Relaxed structures from a DFT study of these cases:
- Al on Si's site with added H near the interface of nitrided SiO2 on the polar faces of 4H-SiC
- Al on Si's site near the interface of nitrided SiO2 on the polar faces of 4H-SiC

They can include metastable forms and reference structures, such as a clean host or a free molecule. Learned potentials proposed many of the starting structures, and made any amorphous part.

A periodic cell (AlC83H4N13O62Si121), relaxed in r2SCAN:
284
Lattice="11.0972 0 0 -0.4268 11.089 0 -0.4669 -0.38 26.8402" pbc="T T T"
C 7.988 0.711 0.543
C 2.027 2.068 0.716
C 3.288 7.298 0.694
C 0.21 7.959 0.685
C 10.13 2.949 0.795
C 6.342 6.527 0.755
N 5.007 1.387 0.921
C 1.216 5.068 0.862
N 8.377 8.797 0.887
N 5.408 9.576 0.866
N 2.452 10.26 0.942
N 10.545 10.981 0.897
N 7.095 3.618 0.967
N 4.194 4.295 0.971
N 9.252 5.835 1.004
Si 9.731 1.145 1.308
Si 6.683 1.912 1.348
Si 5.029 7.864 1.28
Si 1.996 8.562 1.332
Si 10.048 9.3 1.296
Si 7.106 10.018 1.254
Si 1.578 0.334 1.362
Si 3.759 2.598 1.36
Si 0.764 3.342 1.424
Si 8.777 4.146 1.427
Si 5.843 4.788 1.433
Si 2.946 5.526 1.425
Si 8.05 7.087 1.403
Si 4.141 10.768 1.361
Si -0.157 6.261 1.464
C 1.58 0.388 3.25
C 9.685 1.144 3.212
C 6.713 1.866 3.239
C 4.995 7.784 3.198
C 1.994 8.508 3.229
C 10.128 9.251 3.21
C 7.131 10.039 3.185
C 4.144 10.743 3.248
C 3.715 2.601 3.257
C 0.746 3.345 3.29
C 8.831 4.099 3.294
C 5.857 4.84 3.298
C 2.884 5.575 3.292
C -0.118 6.3 3.313
C 7.982 7.068 3.278
Si 8.839 10.498 3.846
Si 6.279 0.151 3.877
Si 3.289 0.879 3.89
Si 0.302 1.615 3.883
Si 8.409 2.364 3.887
Si 5.431 3.101 3.892
Si 2.456 3.841 3.906
Si 10.546 4.575 3.914
Si 7.558 5.34 3.919
Si 4.585 6.074 3.903
Si 1.593 6.798 3.906
Si 9.691 7.551 3.904
Si 6.701 8.309 3.86
Si 3.712 9.016 3.864
Si 0.724 9.75 3.875
C 6.279 0.148 5.78
C 3.294 0.883 5.784
C 0.302 1.619 5.776
C 8.414 2.362 5.781
C 5.441 3.106 5.778
C 2.45 3.846 5.788
C 10.544 4.587 5.79
C 7.558 5.337 5.8
C 4.582 6.074 5.792
C 1.589 6.801 5.796
C 9.688 7.551 5.79
C 6.696 8.294 5.77
C 3.713 9.014 5.773
C 0.729 9.748 5.775
C 8.838 10.492 5.754
Si 1.584 0.381 6.402
Si 9.692 1.121 6.393
Si 6.71 1.869 6.413
Si 3.739 2.613 6.389
Si 0.73 3.356 6.385
Si 8.832 4.097 6.402
Si 5.854 4.835 6.418
Si 2.878 5.574 6.411
Si -0.129 6.319 6.405
Si 7.98 7.062 6.416
Si 4.997 7.795 6.418
Si 2.01 8.523 6.422
Si 10.119 9.27 6.41
Si 7.132 10.01 6.407
Si 4.145 10.738 6.412
C 1.592 0.388 8.292
C 9.692 1.117 8.273
C 6.707 1.871 8.306
C 3.754 2.621 8.262
C 0.728 3.37 8.258
C 8.827 4.102 8.277
C 5.85 4.832 8.31
C 2.881 5.573 8.294
C -0.136 6.327 8.284
C 7.981 7.056 8.311
C 4.996 7.788 8.313
C 2.008 8.522 8.32
C 10.122 9.272 8.303
C 7.132 10.005 8.304
C 4.146 10.735 8.309
Si 2.048 2.137 8.801
Si -0.119 -0.097 8.947
Si 7.989 0.64 8.938
Si 4.998 1.371 8.937
Si 10.094 2.852 8.859
Si 7.131 3.601 8.935
Si 4.147 4.335 8.945
Si 1.161 5.122 8.881
Si 9.267 5.818 8.932
Si 6.274 6.556 8.946
Si 8.416 8.782 8.944
Si 3.291 7.29 8.96
Si 0.294 8.039 8.952
Si 5.427 9.505 8.954
Si 2.441 10.243 8.971
H 1.231 1.472 10.709
C 2.034 2.225 10.652
C 10.091 2.853 10.713
C -0.164 -0.105 10.834
C 7.98 0.645 10.838
C 4.981 1.358 10.84
C 7.133 3.598 10.832
C 1.157 5.167 10.751
C 9.269 5.809 10.837
C 6.271 6.538 10.845
C 8.412 8.771 10.843
C 4.133 4.306 10.862
C 3.295 7.253 10.87
C 0.283 8.039 10.866
C 5.439 9.483 10.859
C 2.501 10.163 10.853
Si 0.705 3.44 11.157
Si 9.707 1.147 11.443
Si 6.693 1.874 11.449
Si 8.859 4.071 11.439
Si 7.984 7.046 11.447
Si 3.704 2.577 11.488
Si 5.858 4.816 11.483
Si 2.849 5.54 11.498
Si -0.131 6.311 11.495
Si 4.994 7.753 11.502
Si 2.006 8.476 11.496
Si 10.106 9.286 11.484
Si 7.132 10.003 11.466
Si 4.155 10.708 11.48
Al 1.587 0.148 11.73
C 0.745 3.311 12.878
C 9.731 1.173 13.345
C 6.684 1.882 13.322
C 7.998 7.055 13.315
C 3.679 2.592 13.397
C 8.902 4.05 13.359
C 5.9 4.827 13.398
C 2.827 5.5 13.436
C -0.128 6.253 13.448
C 4.972 7.721 13.428
C 1.967 8.483 13.397
C 10.121 9.309 13.413
C 7.12 10.01 13.358
C 4.139 10.708 13.386
C 1.589 0.404 13.707
Si 0.36 1.835 13.938
Si 8.411 2.358 13.934
Si 2.212 3.736 13.904
Si -0.373 4.381 13.903
Si 7.659 5.326 13.933
Si 6.264 0.158 13.968
Si 5.425 3.123 14.003
Si 9.676 7.579 13.977
Si 6.702 8.264 13.986
Si 3.686 8.976 13.956
Si 8.816 10.554 13.962
Si 3.338 0.875 14.087
Si 4.554 5.962 14.064
Si 1.566 6.723 14.099
Si 0.717 9.727 14.161
C 0.725 3.323 15.203
H 6.715 8.258 15.467
O 8.408 2.197 15.577
O 7.942 5.438 15.551
O 3.487 8.915 15.582
O 8.585 10.742 15.601
N 6.334 0.412 15.714
O 3.686 0.974 15.699
O 4.555 5.681 15.706
N 9.507 7.753 15.693
N 5.4 3.111 15.765
N 1.631 6.757 15.883
N 0.741 9.376 15.89
Si 7.955 0.758 16.211
Si 5.109 1.476 16.331
H 0.707 3.308 16.291
Si 2.145 8.389 16.332
Si 8.983 6.296 16.447
Si 5.015 4.498 16.743
O 10.349 5.413 16.719
Si -0.625 8.734 16.747
Si 0.608 6.216 17.2
O 6.118 5.171 17.735
O 7.949 0.874 17.791
O 3.911 3.925 17.831
O 8.227 6.753 17.771
O 0.022 7.636 17.766
O 4.974 1.543 17.949
O 2.618 8.348 17.854
O 9.746 9.65 17.867
Si 6.875 6.346 18.542
O 1.161 5.617 18.627
O 5.963 7.678 18.698
O 0.292 0.624 18.823
Si 4.012 2.592 18.764
O 2.542 1.951 18.949
Si 10.012 10.457 19.238
Si 7.632 0.39 19.291
O 6.041 10.341 19.331
Si 2.483 8.82 19.378
O 2.076 10.384 19.356
Si 1.739 0.71 19.556
O 9.014 -0.23 19.817
Si 5.548 8.838 19.753
O 7.431 5.811 19.955
Si 0.685 6.353 20.038
O 3.96 8.773 20.021
O 10.143 6.208 20.129
O 1.443 7.809 20.117
O 7.406 1.737 20.151
O 4.611 2.834 20.236
O -0.373 9.794 20.575
Si 8.804 5.52 20.765
O 8.925 3.893 20.878
O 6.25 8.447 21.148
O 1.441 0.844 21.159
Si 7.915 2.711 21.355
O 1.19 5.626 21.402
Si 5.122 2.626 21.752
Si 0.219 10.67 21.832
O 6.545 3.388 21.918
O 5.427 1.078 22.151
O 8.575 6.144 22.229
O 7.603 10.427 22.173
O 8.649 1.839 22.51
Si 6.612 9.207 22.511
O 10.537 0.06 22.771
O 3.981 3.127 22.765
O 1.266 9.902 22.805
Si 8.98 0.332 23.008
Si 1.292 5.779 23.003
O 5.306 9.811 23.242
O 2.346 6.924 23.44
Si 5.279 0.24 23.529
Si 7.729 6.613 23.501
O 7.334 8.167 23.469
O 1.828 4.378 23.575
O 6.396 5.706 23.666
O -0.101 6.135 23.732
O 3.721 0.228 23.875
Si 3.185 3.667 24.053
Si 2.038 10.36 24.163
O 8.636 0.016 24.577
O 4.589 7.322 24.689
O 6.147 0.868 24.768
O 4.203 4.684 24.793
Si 5.298 5.868 24.83
O 8.633 6.536 24.818
Si 2.991 7.526 24.787
O 2.573 9.06 24.936
O 1.504 0.134 25.127
O 2.654 2.532 25.077
Si 10.126 6.057 25.095
O -0.052 2.164 25.205
O 8.27 2.374 25.345
Si 7.606 0.87 25.51
O 9.985 4.474 25.459
Si 1.423 1.656 25.682
Si 9.736 2.917 25.817
O 2.529 6.704 26.117
O -0.285 7.155 26.116
O 6.136 5.878 26.205
H 0.795 4.694 26.612

A periodic cell (AlC83H4N13O62Si121), relaxed in r2SCAN:
284
Lattice="11.0972 0 0 -0.4268 11.089 0 -0.4669 -0.38 26.8402" pbc="T T T"
C 7.985 0.703 0.544
C 2.025 2.06 0.715
C 3.285 7.29 0.695
C 0.208 7.95 0.686
C 10.128 2.941 0.795
C 6.34 6.517 0.755
N 5.004 1.378 0.923
C 1.214 5.059 0.863
N 8.374 8.788 0.887
N 5.405 9.568 0.867
N 2.449 10.251 0.942
N 10.543 10.972 0.898
N 7.093 3.609 0.969
N 4.192 4.285 0.972
N 9.249 5.826 1.005
Si 9.728 1.137 1.308
Si 6.68 1.903 1.349
Si 5.026 7.854 1.281
Si 1.993 8.552 1.333
Si 10.046 9.29 1.296
Si 7.103 10.009 1.254
Si 1.576 0.325 1.362
Si 3.756 2.589 1.362
Si 0.762 3.333 1.425
Si 8.775 4.137 1.429
Si 5.841 4.778 1.434
Si 2.943 5.516 1.426
Si 8.048 7.078 1.403
Si 4.138 10.759 1.362
Si -0.159 6.252 1.465
C 9.683 1.135 3.213
C 6.709 1.857 3.24
C 4.993 7.774 3.198
C 1.992 8.499 3.231
C 10.126 9.241 3.21
C 7.128 10.03 3.185
C 1.577 0.379 3.251
C 3.712 2.591 3.258
C 0.744 3.335 3.292
C 8.829 4.09 3.295
C 5.855 4.83 3.3
C 2.881 5.565 3.293
C -0.12 6.289 3.315
C 7.979 7.059 3.277
C 4.141 10.734 3.25
Si 8.837 10.489 3.845
Si 6.275 0.141 3.878
Si 3.286 0.87 3.893
Si 0.299 1.605 3.885
Si 8.405 2.355 3.886
Si 5.426 3.091 3.896
Si 2.452 3.83 3.911
Si 10.545 4.563 3.919
Si 7.556 5.33 3.919
Si 4.582 6.064 3.904
Si 1.591 6.788 3.908
Si 9.689 7.54 3.904
Si 6.699 8.299 3.859
Si 3.71 9.007 3.864
Si 0.721 9.74 3.875
C 6.274 0.138 5.782
C 3.289 0.873 5.789
C 0.299 1.609 5.778
C 8.409 2.354 5.779
C 5.433 3.095 5.783
C 2.446 3.834 5.793
C 10.545 4.573 5.796
C 7.556 5.327 5.8
C 4.58 6.064 5.792
C 1.587 6.792 5.799
C 9.688 7.539 5.79
C 6.695 8.284 5.769
C 3.711 9.004 5.774
C 0.728 9.738 5.776
C 8.836 10.482 5.752
Si 1.579 0.373 6.404
Si 9.686 1.114 6.39
Si 6.705 1.862 6.412
Si 3.73 2.602 6.405
Si 0.731 3.34 6.402
Si 8.831 4.087 6.403
Si 5.852 4.824 6.418
Si 2.875 5.561 6.413
Si -0.13 6.306 6.408
Si 7.979 7.052 6.415
Si 4.996 7.784 6.415
Si 2.008 8.514 6.422
Si 10.116 9.259 6.409
Si 7.13 10 6.404
Si 4.14 10.729 6.414
C 1.576 0.375 8.295
C 9.681 1.113 8.265
C 6.701 1.864 8.303
C 3.738 2.606 8.278
C 0.729 3.347 8.277
C 8.825 4.093 8.277
C 5.849 4.823 8.308
C 2.878 5.559 8.293
C -0.134 6.314 8.286
C 7.982 7.047 8.309
C 4.996 7.776 8.31
C 2.009 8.514 8.326
C 10.119 9.263 8.301
C 7.129 9.996 8.299
C 4.136 10.724 8.319
Si -0.137 -0.099 8.941
Si 7.98 0.633 8.931
Si 4.993 1.368 8.938
Si 2.034 2.105 8.881
Si 10.091 2.843 8.863
Si 7.13 3.594 8.934
Si 4.148 4.324 8.949
Si 1.161 5.101 8.889
Si 9.267 5.808 8.931
Si 6.277 6.545 8.944
Si 0.291 8.027 8.95
Si 8.416 8.773 8.943
Si 5.428 9.492 8.946
Si 2.418 10.244 8.946
Si 3.294 7.271 8.953
C 2.066 2.19 10.704
C 10.085 2.843 10.716
C 10.884 -0.106 10.81
C 7.956 0.639 10.832
C 4.984 1.359 10.838
C 7.139 3.596 10.831
C 1.161 5.137 10.757
C 9.274 5.804 10.835
C 6.287 6.538 10.841
C 8.427 8.766 10.839
C 5.457 9.463 10.848
C 4.168 4.321 10.861
C 3.309 7.223 10.861
C 0.29 8.029 10.861
C 2.561 10.094 10.854
Si 0.731 3.379 11.152
Si 9.663 1.148 11.429
Si 6.686 1.878 11.447
Si 8.864 4.067 11.44
Si 7.994 7.046 11.443
Si 3.701 2.604 11.465
Si 5.872 4.822 11.483
Si 2.859 5.516 11.493
Si -0.125 6.292 11.491
Si 5.004 7.737 11.499
Si 2.015 8.4 11.492
Si 10.123 9.293 11.482
Si 7.144 9.991 11.461
Si 4.224 10.706 11.475
Al 1.329 0.693 11.642
H 2.031 10.519 11.713
C 0.73 3.308 12.887
C 9.718 1.176 13.342
C 6.679 1.886 13.319
C 8.001 7.058 13.311
C 3.683 2.609 13.387
C 8.898 4.054 13.362
C 5.905 4.831 13.399
C 2.826 5.499 13.433
C -0.128 6.256 13.445
C 4.973 7.72 13.421
C 1.971 8.483 13.379
C 10.118 9.315 13.399
C 7.115 10.01 13.352
C 4.136 10.711 13.368
C 1.572 0.434 13.658
Si 8.401 2.363 13.934
Si 2.21 3.737 13.9
Si -0.38 4.39 13.903
Si 7.66 5.332 13.934
Si 3.688 8.977 13.941
Si 6.26 0.161 13.964
Si 0.34 1.852 13.982
Si 5.42 3.129 14.001
Si 9.678 7.586 13.969
Si 6.703 8.263 13.982
Si 8.81 10.556 13.957
Si 3.328 0.892 14.053
Si 4.554 5.96 14.062
Si 1.567 6.726 14.095
Si 0.716 9.749 14.111
C 0.72 3.346 15.216
H 6.712 8.257 15.463
O 8.399 2.197 15.576
O 7.947 5.451 15.551
O 3.488 8.928 15.566
O 8.575 10.742 15.596
N 6.323 0.411 15.708
O 3.674 0.972 15.67
O 4.554 5.682 15.705
N 9.507 7.77 15.684
N 5.394 3.111 15.764
N 1.634 6.775 15.876
N 0.743 9.399 15.851
Si 7.944 0.757 16.208
Si 5.091 1.474 16.318
H 0.704 3.341 16.305
Si 2.141 8.415 16.314
Si 8.984 6.316 16.444
Si 5.016 4.5 16.742
O 10.351 5.436 16.718
Si -0.619 8.759 16.724
Si 0.61 6.24 17.193
O 6.124 5.175 17.728
O 0.03 7.666 17.748
O 7.938 0.873 17.788
O 3.917 3.931 17.836
O 8.225 6.773 17.767
O 2.61 8.389 17.839
O 9.759 9.677 17.847
O 4.947 1.533 17.936
Si 6.876 6.352 18.537
O 1.162 5.639 18.619
O 5.958 7.679 18.697
O 0.287 0.644 18.83
Si 4.008 2.593 18.763
O 2.532 1.973 18.963
Si 10.014 10.466 19.23
Si 7.629 0.388 19.289
O 6.035 10.343 19.332
Si 2.477 8.84 19.37
O 2.076 10.406 19.365
Si 1.732 0.729 19.567
O 9.01 -0.239 19.808
Si 5.542 8.84 19.751
O 7.435 5.812 19.947
Si 0.685 6.366 20.033
O 3.953 8.778 20.013
O 7.411 1.736 20.149
O 10.143 6.214 20.123
O 1.439 7.824 20.105
O 4.623 2.824 20.231
O -0.372 9.802 20.567
Si 8.806 5.522 20.759
O 8.927 3.894 20.873
O 6.24 8.446 21.148
O 1.43 0.855 21.169
Si 7.92 2.711 21.352
O 1.192 5.639 21.396
Si 5.127 2.62 21.749
Si 0.215 10.669 21.831
O 6.549 3.385 21.917
O 5.433 1.074 22.151
O 8.575 6.142 22.225
O 7.596 10.428 22.167
O 8.655 1.837 22.505
Si 6.608 9.206 22.509
O 10.531 0.046 22.773
O 3.984 3.12 22.761
O 1.265 9.9 22.799
Si 8.975 0.328 23.005
Si 1.292 5.779 22.999
O 5.306 9.808 23.247
O 2.346 6.921 23.442
Si 5.278 0.237 23.53
Si 7.728 6.611 23.497
O 7.337 8.165 23.463
O 1.83 4.372 23.559
O 6.395 5.706 23.664
O -0.1 6.128 23.731
O 3.718 0.226 23.869
Si 3.184 3.662 24.045
Si 2.037 10.357 24.158
O 8.628 0.011 24.573
O 4.588 7.319 24.692
O 6.142 0.866 24.771
O 4.2 4.681 24.786
Si 5.296 5.863 24.828
O 8.633 6.532 24.814
Si 2.991 7.523 24.788
O 2.573 9.058 24.932
O 1.504 0.13 25.123
O 2.65 2.531 25.073
Si 10.125 6.051 25.094
O -0.055 2.158 25.205
O 8.268 2.368 25.345
Si 7.601 0.865 25.51
O 9.983 4.468 25.458
Si 1.422 1.651 25.68
Si 9.733 2.91 25.817
O 2.526 6.701 26.118
O -0.287 7.146 26.116
O 6.133 5.867 26.205
H 0.792 4.685 26.613

A periodic cell (AlC83H4N13O62Si121), relaxed in r2SCAN:
284
Lattice="11.0972 0 0 -0.4268 11.089 0 -0.4669 -0.38 26.8402" pbc="T T T"
C 7.984 0.708 0.539
C 2.022 2.063 0.715
C 3.283 7.294 0.692
C 0.205 7.955 0.683
C 10.126 2.946 0.793
C 6.337 6.523 0.753
N 5.001 1.383 0.918
C 1.212 5.063 0.86
N 8.372 8.792 0.883
N 5.402 9.572 0.863
N 2.446 10.256 0.94
N 10.54 10.977 0.895
N 7.09 3.615 0.964
N 4.189 4.289 0.969
N 9.246 5.831 1
Si 7.101 10.013 1.25
Si 9.726 1.141 1.305
Si 6.677 1.909 1.343
Si 5.024 7.859 1.278
Si 1.99 8.557 1.33
Si 10.043 9.295 1.293
Si 1.573 0.329 1.36
Si 3.754 2.593 1.359
Si 0.759 3.337 1.424
Si 8.772 4.143 1.424
Si 5.838 4.784 1.431
Si 2.941 5.52 1.423
Si 8.045 7.083 1.4
Si 4.135 10.764 1.358
Si -0.162 6.256 1.46
C 1.574 0.383 3.248
C 9.681 1.14 3.21
C 6.707 1.863 3.233
C 4.99 7.779 3.195
C 1.989 8.503 3.228
C 10.123 9.245 3.207
C 7.125 10.034 3.179
C 4.139 10.739 3.247
C 3.71 2.596 3.256
C 0.741 3.339 3.29
C 8.826 4.096 3.29
C 5.852 4.836 3.296
C 2.879 5.57 3.289
C -0.123 6.293 3.309
C 7.976 7.064 3.274
Si 8.833 10.493 3.84
Si 6.275 0.147 3.871
Si 3.283 0.874 3.889
Si 0.298 1.609 3.883
Si 8.402 2.361 3.881
Si 5.426 3.096 3.89
Si 2.45 3.836 3.907
Si 10.541 4.569 3.913
Si 7.552 5.336 3.916
Si 4.579 6.069 3.902
Si 1.587 6.79 3.901
Si 9.686 7.543 3.898
Si 6.696 8.304 3.857
Si 3.708 9.011 3.859
Si 0.719 9.745 3.872
C 8.832 10.486 5.746
C 6.277 0.145 5.772
C 3.286 0.878 5.787
C 0.298 1.612 5.778
C 8.405 2.361 5.772
C 5.434 3.102 5.776
C 2.445 3.841 5.789
C 10.54 4.578 5.79
C 7.552 5.332 5.798
C 4.576 6.07 5.792
C 1.583 6.791 5.79
C 9.683 7.539 5.783
C 6.691 8.289 5.768
C 3.709 9.008 5.767
C 0.724 9.743 5.774
Si 1.579 0.376 6.409
Si 9.679 1.121 6.379
Si 6.704 1.868 6.409
Si 3.733 2.61 6.393
Si 0.727 3.349 6.391
Si 8.827 4.092 6.401
Si 5.849 4.831 6.418
Si 2.872 5.567 6.414
Si -0.133 6.309 6.405
Si 7.974 7.056 6.414
Si 4.991 7.79 6.417
Si 2.005 8.511 6.408
Si 10.11 9.258 6.396
Si 7.126 10.005 6.403
Si 4.146 10.735 6.399
C 1.582 0.374 8.318
C 9.67 1.122 8.252
C 6.699 1.871 8.302
C 3.748 2.618 8.261
C 0.721 3.36 8.262
C 8.822 4.098 8.275
C 5.846 4.831 8.308
C 2.874 5.564 8.298
C -0.139 6.318 8.285
C 7.975 7.051 8.309
C 4.989 7.785 8.314
C 2.003 8.5 8.3
C 10.108 9.253 8.282
C 7.128 10.001 8.302
C 4.155 10.734 8.29
Si 2.045 2.151 8.844
Si 10.917 -0.114 8.899
Si 7.975 0.64 8.937
Si 4.992 1.374 8.935
Si 10.09 2.848 8.862
Si 7.127 3.601 8.935
Si 1.155 5.106 8.896
Si 9.262 5.814 8.932
Si 6.269 6.554 8.947
Si 0.288 8.031 8.946
Si 8.407 8.774 8.944
Si 2.473 10.199 8.922
Si 4.147 4.334 8.952
Si 3.286 7.278 8.963
Si 5.425 9.502 8.954
C 2.075 2.218 10.676
C 10.085 2.847 10.715
C 10.862 -0.121 10.777
C 7.968 0.65 10.838
C 4.978 1.373 10.838
C 7.133 3.606 10.832
C 1.15 5.126 10.765
C 9.265 5.811 10.836
C 6.272 6.553 10.845
C 8.41 8.774 10.844
C 2.509 10.153 10.811
Al 1.588 0.406 10.935
C 4.157 4.338 10.867
C 3.277 7.264 10.875
C 0.278 8.035 10.859
C 5.427 9.493 10.861
Si 0.728 3.353 11.169
Si 9.698 1.153 11.434
Si 6.685 1.882 11.447
Si 8.861 4.073 11.437
Si 7.982 7.053 11.446
Si 3.697 2.614 11.47
Si 5.864 4.834 11.483
Si 2.843 5.542 11.496
Si -0.128 6.297 11.488
Si 4.983 7.76 11.501
Si 1.986 8.501 11.495
Si 10.113 9.29 11.48
Si 7.125 10.007 11.464
Si 4.14 10.729 11.474
H 1.523 0.356 12.806
C 0.735 3.304 12.902
C 9.727 1.179 13.344
C 6.678 1.893 13.321
C 7.993 7.064 13.315
C 3.674 2.609 13.404
C 8.896 4.06 13.359
C 5.898 4.84 13.399
C 2.82 5.509 13.438
C -0.134 6.265 13.445
C 4.963 7.733 13.429
C 1.956 8.502 13.399
C 10.121 9.322 13.412
C 7.113 10.019 13.358
C 4.121 10.724 13.387
C 1.566 0.432 13.907
Si 8.404 2.367 13.93
Si 2.203 3.748 13.913
Si -0.381 4.403 13.901
Si 7.654 5.336 13.933
Si 6.26 0.169 13.966
Si 0.317 1.883 14.013
Si 5.423 3.138 14.004
Si 9.67 7.587 13.975
Si 6.695 8.272 13.985
Si 3.675 8.987 13.959
Si 8.811 10.562 13.96
Si 3.363 0.906 14.124
Si 4.548 5.971 14.064
Si 1.559 6.731 14.098
Si 0.701 9.707 14.196
C 0.701 3.371 15.231
H 6.71 8.266 15.467
O 8.414 2.201 15.573
O 7.933 5.444 15.552
O 3.474 8.922 15.586
O 8.592 10.745 15.602
N 6.342 0.42 15.714
O 3.707 0.994 15.729
O 4.55 5.689 15.707
N 9.504 7.755 15.694
N 5.416 3.126 15.768
N 1.622 6.754 15.886
N 0.735 9.364 15.917
Si 7.964 0.762 16.21
Si 5.136 1.496 16.345
H 0.675 3.377 16.319
Si 2.143 8.38 16.343
Si 8.974 6.3 16.448
Si 5.015 4.509 16.744
O 10.336 5.416 16.729
Si -0.636 8.726 16.764
Si 0.599 6.212 17.204
O 6.113 5.181 17.74
O 7.954 0.879 17.79
O 3.91 3.93 17.829
O 8.221 6.764 17.771
O 0.013 7.629 17.78
O 2.624 8.327 17.863
O 9.731 9.644 17.878
O 5.005 1.564 17.963
Si 6.871 6.355 18.545
O 1.157 5.611 18.629
O 5.959 7.686 18.698
O 0.298 0.619 18.812
Si 4.017 2.599 18.765
O 2.554 1.94 18.935
Si 10.01 10.461 19.24
Si 7.632 0.4 19.291
O 6.045 10.347 19.332
O 2.075 10.376 19.347
Si 2.485 8.813 19.383
Si 1.745 0.705 19.546
O 9.018 -0.207 19.822
Si 5.55 8.845 19.755
O 7.428 5.818 19.956
Si 0.683 6.349 20.04
O 3.962 8.779 20.029
O 7.397 1.747 20.148
O 10.141 6.209 20.133
O 1.445 7.804 20.123
O 4.599 2.849 20.243
O -0.375 9.798 20.576
Si 8.8 5.524 20.767
O 8.919 3.896 20.878
O 1.446 0.845 21.148
O 6.256 8.449 21.147
Si 7.908 2.716 21.355
O 1.187 5.619 21.402
Si 5.116 2.631 21.755
Si 0.221 10.676 21.829
O 6.54 3.393 21.921
O 5.422 1.082 22.148
O 8.57 6.146 22.231
O 7.611 10.424 22.173
O 8.642 1.841 22.508
Si 6.614 9.208 22.511
O 10.54 0.074 22.766
O 3.977 3.127 22.772
O 1.265 9.907 22.801
Si 8.982 0.336 23.006
Si 1.287 5.776 23.003
O 5.307 9.815 23.235
O 2.341 6.921 23.439
Si 5.277 0.242 23.525
Si 7.723 6.613 23.502
O 7.329 8.166 23.473
O 1.821 4.375 23.579
O 6.39 5.706 23.665
O -0.107 6.134 23.729
O 3.72 0.227 23.876
Si 3.18 3.666 24.058
Si 2.036 10.36 24.161
O 8.639 0.018 24.575
O 4.583 7.322 24.688
O 6.147 0.867 24.763
O 4.196 4.685 24.796
Si 5.292 5.868 24.829
O 8.628 6.532 24.819
Si 2.986 7.524 24.785
O 2.568 9.059 24.933
O 1.502 0.132 25.126
O 2.651 2.531 25.081
Si 10.122 6.054 25.093
O -0.056 2.16 25.204
O 8.267 2.374 25.343
Si 7.604 0.869 25.507
O 9.984 4.471 25.456
Si 1.419 1.653 25.682
Si 9.732 2.914 25.816
O 2.523 6.702 26.115
O -0.289 7.152 26.113
O 6.132 5.877 26.203
H 0.791 4.687 26.61
